Relaxed structures: Pnnm RuSb2(010) on Pmc21 ScAlN2(100) [wurtzite (11-20)]

3 cells of RuSb2(010) on 2 of ScAlN2(100), with [100] along [010]; the film is strained by +2.8% and −0.7% in the plane and +0.0% along its normal. The learned potential PET-MAD placed the film on the substrate, for up to three pairs of terminations. DFT then relaxed up to 6 Å on each side of the interface, with the rest of the substrate held and the rest of the film rigid, and the same atoms of each slab alone.

The interface (24 Al, 48 N, 21 Ru, 42 Sb and 24 Sc atoms), relaxed in r2SCAN+rVV10:
159
Lattice="0 5.9155 0 -9.8678 0 0 0 0 56" pbc="T T F"
Sc -7.434 1.011 7.122
Sc -2.5 1.011 7.122
Sc -4.967 4.91 7.123
Sc -0.033 4.91 7.123
N -5.326 0.983 7.258
N -0.392 0.983 7.258
N -7.79 4.938 7.258
N -2.856 4.938 7.258
Al -9.816 1.985 8.802
Al -4.882 1.985 8.802
N -7.916 2.125 8.76
N -2.982 2.125 8.76
N -5.446 3.794 8.76
N -0.512 3.794 8.76
Al -7.347 3.933 8.801
Al -2.413 3.933 8.801
Sc -7.414 1.039 10.463
Sc -2.48 1.039 10.463
N -5.247 1.086 10.488
N -0.313 1.086 10.488
N -7.714 4.832 10.489
N -2.78 4.832 10.489
Sc -4.944 4.878 10.464
Sc -0.01 4.878 10.464
Al -9.776 2.013 12.126
Al -4.842 2.013 12.126
N -7.898 2.132 12.126
N -2.964 2.132 12.126
N -5.431 3.784 12.126
N -0.497 3.784 12.126
Al -7.309 3.903 12.126
Al -2.375 3.903 12.126
Sc -7.404 1.038 13.787
Sc -2.47 1.038 13.787
N -5.242 1.085 13.787
N -0.308 1.085 13.787
N -7.709 4.83 13.787
N -2.775 4.83 13.787
Sc -4.937 4.878 13.787
Sc -0.003 4.878 13.787
Al -9.776 2.013 15.448
Al -4.842 2.013 15.448
N -7.898 2.132 15.448
N -2.964 2.132 15.448
N -5.431 3.784 15.448
N -0.497 3.784 15.448
Al -7.309 3.903 15.448
Al -2.375 3.903 15.448
Sc -7.404 1.038 17.109
Sc -2.47 1.038 17.109
N -5.242 1.085 17.109
N -0.308 1.085 17.109
N -7.709 4.83 17.109
N -2.775 4.83 17.109
Sc -4.937 4.878 17.109
Sc -0.003 4.878 17.109
Al -9.776 2.013 18.77
Al -4.842 2.013 18.77
N -7.898 2.132 18.77
N -2.964 2.132 18.77
N -5.431 3.784 18.77
N -0.497 3.784 18.77
Al -7.309 3.903 18.77
Al -2.375 3.903 18.77
Sc -7.404 1.038 20.431
Sc -2.47 1.038 20.431
N -5.242 1.085 20.431
N -0.308 1.085 20.431
N -7.709 4.83 20.431
N -2.775 4.83 20.431
Sc -4.937 4.878 20.431
Sc -0.003 4.878 20.431
Al -9.769 2.033 22.027
Al -4.848 2.029 22.054
N -7.879 2.111 22.104
N -2.974 2.131 22.068
N -0.494 3.8 22.103
Al -7.296 3.885 22.102
Al -2.388 3.902 22.099
N -5.406 3.829 22.172
N -5.279 1.043 23.649
N -0.344 1.067 23.575
Sc -7.413 0.913 23.718
Sc -2.499 1.027 23.741
N -7.783 4.74 23.773
N -2.739 4.826 23.776
Sc -0.053 4.885 23.79
Sc -4.954 4.85 23.947
Al -0.02 1.97 25.157
Al -4.816 2.117 25.155
N -2.999 2.268 25.245
Al -7.547 3.656 25.366
Al -2.239 3.9 25.397
N -8.056 1.796 25.483
N -5.725 3.66 25.536
N -0.326 3.743 25.506
Sb -1.338 0.504 26.974
Sb -4.599 0.405 27.081
Sb -7.878 0.5 27.178
Ru -6.218 4.42 27.717
Ru -9.592 4.465 27.726
Ru -2.914 4.566 27.892
Sb -4.574 2.658 28.833
Sb -1.323 2.655 28.818
Sb -7.898 2.726 28.86
Sb -9.533 5.534 30.201
Sb -6.249 5.533 30.216
Sb -2.942 5.563 30.29
Ru -7.886 1.502 31.167
Ru -4.625 1.509 31.181
Ru -1.284 1.504 31.174
Sb -9.532 3.364 32.128
Sb -6.243 3.364 32.128
Sb -2.954 3.364 32.128
Sb -7.888 0.406 33.584
Sb -4.599 0.406 33.584
Sb -1.309 0.406 33.584
Ru -9.533 4.45 34.53
Ru -6.244 4.45 34.53
Ru -2.955 4.45 34.53
Sb -7.888 2.578 35.477
Sb -4.598 2.578 35.477
Sb -1.309 2.578 35.477
Sb -9.532 5.535 36.932
Sb -6.243 5.535 36.932
Sb -2.954 5.535 36.932
Ru -7.888 1.492 37.879
Ru -4.599 1.492 37.879
Ru -1.31 1.492 37.879
Sb -9.532 3.364 38.825
Sb -6.243 3.364 38.825
Sb -2.954 3.364 38.825
Sb -7.888 0.406 40.281
Sb -4.599 0.406 40.281
Sb -1.309 0.406 40.281
Ru -9.533 4.45 41.228
Ru -6.244 4.45 41.228
Ru -2.955 4.45 41.228
Sb -7.888 2.578 42.174
Sb -4.598 2.578 42.174
Sb -1.309 2.578 42.174
Sb -9.532 5.535 43.63
Sb -6.243 5.535 43.63
Sb -2.954 5.535 43.63
Ru -7.892 1.486 44.582
Ru -4.603 1.486 44.582
Ru -1.313 1.486 44.582
Sb -9.535 3.355 45.504
Sb -6.245 3.355 45.504
Sb -2.956 3.355 45.504
Sb -7.889 0.391 47.02
Sb -4.6 0.391 47.02
Sb -1.311 0.391 47.02
Ru -9.536 4.355 47.829
Ru -6.247 4.355 47.829
Ru -2.958 4.355 47.829
Sb -7.896 2.565 48.963
Sb -4.606 2.565 48.963
Sb -1.317 2.565 48.963

The strained slab of Pnnm RuSb2(010) alone (21 Ru and 42 Sb atoms), relaxed in r2SCAN+rVV10:
63
Lattice="0 5.9155 0 -9.8678 0 0 0 0 35.84" pbc="T T F"
Sb -7.871 0.424 6.892
Sb -4.581 0.425 6.891
Sb -1.291 0.424 6.891
Ru -9.512 4.567 8.019
Ru -6.225 4.574 8.021
Ru -2.931 4.574 8.021
Sb -7.866 2.627 8.795
Sb -4.58 2.627 8.793
Sb -1.294 2.627 8.795
Sb -9.511 5.613 10.297
Sb -6.222 5.614 10.298
Sb -2.934 5.614 10.298
Ru -7.867 1.556 11.226
Ru -4.578 1.557 11.225
Ru -1.288 1.556 11.226
Sb -9.512 3.417 12.168
Sb -6.222 3.417 12.168
Sb -2.933 3.417 12.168
Sb -7.867 0.459 13.624
Sb -4.578 0.459 13.624
Sb -1.289 0.459 13.624
Ru -9.513 4.504 14.571
Ru -6.223 4.504 14.571
Ru -2.934 4.504 14.571
Sb -7.867 2.631 15.517
Sb -4.578 2.631 15.517
Sb -1.289 2.631 15.517
Sb -9.512 5.589 16.973
Sb -6.223 5.589 16.973
Sb -2.933 5.589 16.973
Ru -7.868 1.546 17.92
Ru -4.579 1.546 17.92
Ru -1.289 1.546 17.92
Sb -9.512 3.417 18.866
Sb -6.222 3.417 18.866
Sb -2.933 3.417 18.866
Sb -7.867 0.459 20.322
Sb -4.578 0.459 20.322
Sb -1.289 0.459 20.322
Ru -9.513 4.504 21.269
Ru -6.223 4.504 21.269
Ru -2.934 4.504 21.269
Sb -7.867 2.631 22.215
Sb -4.578 2.631 22.215
Sb -1.289 2.631 22.215
Sb -9.512 5.589 23.671
Sb -6.223 5.589 23.671
Sb -2.933 5.589 23.671
Ru -7.872 1.539 24.623
Ru -4.582 1.539 24.623
Ru -1.293 1.539 24.623
Sb -9.514 3.408 25.545
Sb -6.225 3.408 25.545
Sb -2.936 3.408 25.545
Sb -7.869 0.444 27.061
Sb -4.58 0.444 27.061
Sb -1.29 0.444 27.061
Ru -9.516 4.409 27.869
Ru -6.227 4.409 27.869
Ru -2.937 4.409 27.869
Sb -7.875 2.619 29.004
Sb -4.586 2.619 29.004
Sb -1.297 2.619 29.004

The interface (24 Al, 48 N, 21 Ru, 42 Sb and 24 Sc atoms), relaxed in r2SCAN+rVV10:
159
Lattice="0 5.9155 0 -9.8678 0 0 0 0 56" pbc="T T F"
N -7.95 2.082 7.046
N -3.016 2.082 7.046
N -5.483 3.836 7.046
N -0.549 3.836 7.046
Al -9.702 2.229 7.355
Al -4.768 2.229 7.355
Al -7.235 3.689 7.355
Al -2.301 3.689 7.355
Sc -7.413 1.004 8.663
Sc -2.479 1.004 8.663
N -5.269 1.103 8.75
N -0.335 1.103 8.75
N -7.736 4.816 8.75
N -2.802 4.816 8.75
Sc -4.945 4.914 8.664
Sc -0.011 4.914 8.664
Al -9.78 2.025 10.404
Al -4.846 2.025 10.404
N -7.897 2.114 10.353
N -2.963 2.114 10.353
N -5.431 3.802 10.352
N -0.497 3.802 10.352
Al -7.314 3.891 10.404
Al -2.38 3.891 10.404
Sc -7.404 1.038 12.031
Sc -2.47 1.038 12.031
N -5.242 1.085 12.031
N -0.308 1.085 12.031
N -7.709 4.83 12.031
N -2.775 4.83 12.031
Sc -4.937 4.878 12.031
Sc -0.003 4.878 12.031
Al -9.776 2.013 13.692
Al -4.842 2.013 13.692
N -7.898 2.132 13.692
N -2.964 2.132 13.692
N -5.431 3.784 13.692
N -0.497 3.784 13.692
Al -7.309 3.903 13.692
Al -2.375 3.903 13.692
Sc -7.404 1.038 15.353
Sc -2.47 1.038 15.353
N -5.242 1.085 15.353
N -0.308 1.085 15.353
N -7.709 4.83 15.353
N -2.775 4.83 15.353
Sc -4.937 4.878 15.353
Sc -0.003 4.878 15.353
Al -9.776 2.013 17.014
Al -4.842 2.013 17.014
N -7.898 2.132 17.014
N -2.964 2.132 17.014
N -5.431 3.784 17.014
N -0.497 3.784 17.014
Al -7.309 3.903 17.014
Al -2.375 3.903 17.014
Sc -7.404 1.038 18.675
Sc -2.47 1.038 18.675
N -5.242 1.085 18.675
N -0.308 1.085 18.675
N -7.709 4.83 18.675
N -2.775 4.83 18.675
Sc -4.937 4.878 18.675
Sc -0.003 4.878 18.675
Al -9.776 2.013 20.336
Al -4.842 2.013 20.336
N -7.898 2.132 20.336
N -2.964 2.132 20.336
N -5.431 3.784 20.336
N -0.497 3.784 20.336
Al -7.309 3.903 20.336
Al -2.375 3.903 20.336
N -7.746 4.884 21.89
N -5.287 1.115 21.99
Sc -2.42 1.059 22.001
N -0.27 1.135 22.049
Sc -4.93 4.929 21.968
N -2.772 4.861 21.988
Sc -0.02 4.915 21.957
Sc -7.476 1.087 22.084
Al -7.313 4.026 23.526
Al -4.783 2.064 23.582
N -2.922 2.135 23.646
N -5.44 3.813 23.609
Al -2.384 3.915 23.645
N -0.507 3.945 23.698
Al -9.846 2.147 23.751
N -7.948 2.291 23.753
N -7.547 5.333 24.89
Sc -9.618 5.265 25.101
N -5.042 1.067 25.217
N -0.632 1.154 25.275
N -3.005 4.708 25.288
Sc -5.253 4.925 25.303
Sc -2.724 0.931 25.361
Sc -7.136 1.343 25.38
Sb -2.827 3.576 27.037
Sb -9.497 3.403 27.075
Sb -6.308 3.294 27.423
Ru -4.339 1.602 27.769
Ru -1.23 1.586 27.843
Ru -8.189 1.567 28.154
Sb -6.214 5.802 28.843
Sb -9.595 5.546 28.923
Sb -2.901 5.681 28.855
Sb -4.494 2.618 30.235
Sb -1.266 2.595 30.282
Sb -7.834 2.649 30.412
Ru -6.158 4.515 31.239
Ru -2.896 4.482 31.223
Ru -9.526 4.473 31.28
Sb -7.827 0.435 32.194
Sb -4.538 0.435 32.194
Sb -1.249 0.435 32.194
Sb -9.472 3.392 33.65
Sb -6.183 3.392 33.65
Sb -2.894 3.392 33.65
Ru -7.828 1.521 34.596
Ru -4.539 1.521 34.596
Ru -1.25 1.521 34.596
Sb -9.472 5.564 35.543
Sb -6.183 5.564 35.543
Sb -2.894 5.564 35.543
Sb -7.828 2.606 36.999
Sb -4.538 2.606 36.999
Sb -1.249 2.606 36.999
Ru -9.473 4.478 37.945
Ru -6.183 4.478 37.945
Ru -2.894 4.478 37.945
Sb -7.827 0.435 38.892
Sb -4.538 0.435 38.892
Sb -1.249 0.435 38.892
Sb -9.472 3.392 40.347
Sb -6.183 3.392 40.347
Sb -2.894 3.392 40.347
Ru -7.828 1.521 41.294
Ru -4.539 1.521 41.294
Ru -1.25 1.521 41.294
Sb -9.472 5.564 42.241
Sb -6.183 5.564 42.241
Sb -2.894 5.564 42.241
Sb -7.828 2.606 43.696
Sb -4.538 2.606 43.696
Sb -1.249 2.606 43.696
Ru -9.476 4.472 44.648
Ru -6.187 4.472 44.648
Ru -2.898 4.472 44.648
Sb -7.83 0.425 45.571
Sb -4.541 0.425 45.571
Sb -1.251 0.425 45.571
Sb -9.474 3.377 47.086
Sb -6.184 3.377 47.086
Sb -2.895 3.377 47.086
Ru -7.831 1.426 47.895
Ru -4.542 1.426 47.895
Ru -1.253 1.426 47.895
Sb -9.48 5.551 49.029
Sb -6.191 5.551 49.029
Sb -2.901 5.551 49.029
